Computed properties of Mg3HgN2O (P4/mmm)

Mg3HgN2O was derived from Ca3BeN2O (P4/mmm; itself a constructed crystal) by replacing Ca by Mg, then replacing Be by Hg.

The geometry is from r2SCAN (our DFT code, 500 eV cutoff) under symmetry constraints. Values from the hybrid HSE06 (our DFT code), PBEsol (our DFT code) and the machine-learned potential CHGNet 0.3.0 follow a separate relaxation.

Computing times, on virtual CPUs of a shared AMD EPYC server
Method | k-points | One run
r2SCAN (our DFT code) | 13×13×5 | 42 s on 1 CPU
r2SCAN (VASP) | 13×13×5 | not given
PBEsol (our DFT code) | 13×13×5 | 38 s on 1 CPU
TM (VASP) | 13×13×5 | not given
r2SCAN (our DFT code, second run) | 13×13×5 | 27 s on 1 CPU
PBE0 (our DFT code) | 5×5×2 | 24 s on 1 CPU
HSE06 (our DFT code) | 12×12×5 | 34 s on 6 CPUs
CHGNet 0.3.0 | n/a | under 1 s on 1 CPU
One run is the wall time to compute the 7-atom cell from scratch, at fixed geometry with those k-points, plus any analysis of its bands, orbitals and charges, which differs between methods. Semilocal runs correct the energies, forces and stresses of PBE0 (our DFT code) for a coarse k-mesh, and a single run's time leaves them out.

Spin-orbit coupling is left out of the properties listed below, though the crystal holds Hg.

The crystal is tetragonal (P4/mmm). Its primitive cell in fractional coordinates:
a, b, c = 3.096, 3.096, 8.651 Å; α, β, γ = 90°, 90°, 90°
Hg 0 0 0.5
N 0 0 0.2586
N 0 0 0.7414
O 0.5 0.5 0
Mg 0 0 0
Mg 0.5 0.5 0.2342
Mg 0.5 0.5 0.7658

Property | r2SCAN | HSE06 | PBEsol | CHGNet 0.3.0
Band gap (eV) | 0.00 | 0.32 | 0.00 | n/a
Formation energy (eV/atom) | −1.084 | −0.932 | −1.002 | n/a
Volume per atom (Å³) | 11.85 | 11.84 | 11.79 | 12.03
Bulk modulus (GPa) | 126 | 129 | 122 | 81
Harmonic-mean electron mass (m_e) | n/a | 0.305 | n/a | n/a
Shear modulus (GPa) | 67 | 68 | 65 | 31
Debye temperature from elasticity (K) | 473 | 474 | 466 | 323
Highest TO phonon at Γ (cm⁻¹) | n/a | 668 | 627 | 564

It has no band gap in r2SCAN.

At 0 K, PBEsol finds no imaginary vibration at the zone centre.